Relaxed crystal structures

PbZr2O2 (I4/mmm), relaxed in r2SCAN:
{"group": "I4/mmm", "cell": {"a": 3.69, "c": 11.973}, "sites": [["Pb", "2a", 0, 0, 0], ["Zr", "4e", 0, 0, 0.3461], ["O", "4d", 0, 0.5, 0.25]]}
